Relaxed crystal structures

TaWC2 (P63/mmc), relaxed in r2SCAN:
{"group": "P6_3/mmc", "cell": {"a": 2.983, "c": 11.406}, "sites": [["Ta", "2a", 0, 0, 0], ["W", "2b", 0, 0, 0.25], ["C", "4f", "1/3", "2/3", 0.1293]]}

TaWB2 (Amm2), relaxed in r2SCAN:
{"group": "Amm2", "cell": {"a": 3.122, "b": 3.227, "c": 8.542}, "sites": [["Ta", "2a", 0, 0, 0.146], ["W", "2b", 0.5, 0, 0.8556], ["B", "2a", 0, 0, 0.4386], ["B", "2b", 0.5, 0, 0.5597]]}

TaWB2 (I41md), relaxed in r2SCAN:
{"group": "I4_1md", "cell": {"a": 3.165, "c": 17.177}, "sites": [["Ta", "4a", 0, 0, 0.177], ["W", "4a", 0, 0, 0.5723], ["B", "4a", 0, 0, 0.031], ["B", "4a", 0, 0, 0.7211]]}

TaWN2 (P63/mmc), relaxed in r2SCAN:
{"group": "P6_3/mmc", "cell": {"a": 2.883, "c": 11.569}, "sites": [["W", "2a", 0, 0, 0], ["Ta", "2b", 0, 0, 0.25], ["N", "4f", "1/3", "2/3", 0.1269]]}

TaWN2 (Pnma), relaxed in r2SCAN:
{"group": "Pnma", "cell": {"a": 11.52, "b": 2.894, "c": 5.024}, "sites": [["W", "4c", 0.0006, 0.25, 0.2262], ["Ta", "4c", 0.2509, 0.25, 0.2503], ["N", "4c", 0.1216, 0.25, 0.5823], ["N", "4c", 0.3702, 0.25, 0.5854]]}

TaWB2 (Pmc21), relaxed in r2SCAN:
{"group": "Pmc2_1", "cell": {"a": 3.128, "b": 4.584, "c": 6.01}, "sites": [["Ta", "2a", 0, 0.8713, 0.177], ["W", "2b", 0.5, 0.6316, 0.8262], ["B", "2a", 0, 0.3578, 0.0368], ["B", "2b", 0.5, 0.1522, 0.9691]]}

TaWB2 (Imma), relaxed in r2SCAN:
{"group": "Imma", "cell": {"a": 3.146, "b": 3.185, "c": 17.175}, "sites": [["Ta", "4e", 0, 0.25, 0.1758], ["W", "4e", 0, 0.25, 0.5713], ["B", "4e", 0, 0.25, 0.0305], ["B", "4e", 0, 0.25, 0.7203]]}

TaWC2 (Imm2), relaxed in r2SCAN:
{"group": "Imm2", "cell": {"a": 2.964, "b": 5.719, "c": 5.16}, "sites": [["Ta", "2a", 0, 0, 0], ["W", "2b", 0, 0.5, -0.0013], ["C", "4d", 0, 0.2413, 0.3335]]}

TaWB2 (I-4m2), relaxed in r2SCAN:
{"group": "I-4m2", "cell": {"a": 3.168, "c": 17.162}, "sites": [["Ta", "4f", 0, 0.5, 0.0542], ["W", "4e", 0, 0, 0.1993], ["B", "4f", 0, 0.5, 0.9024], ["B", "4e", 0, 0, 0.3429]]}
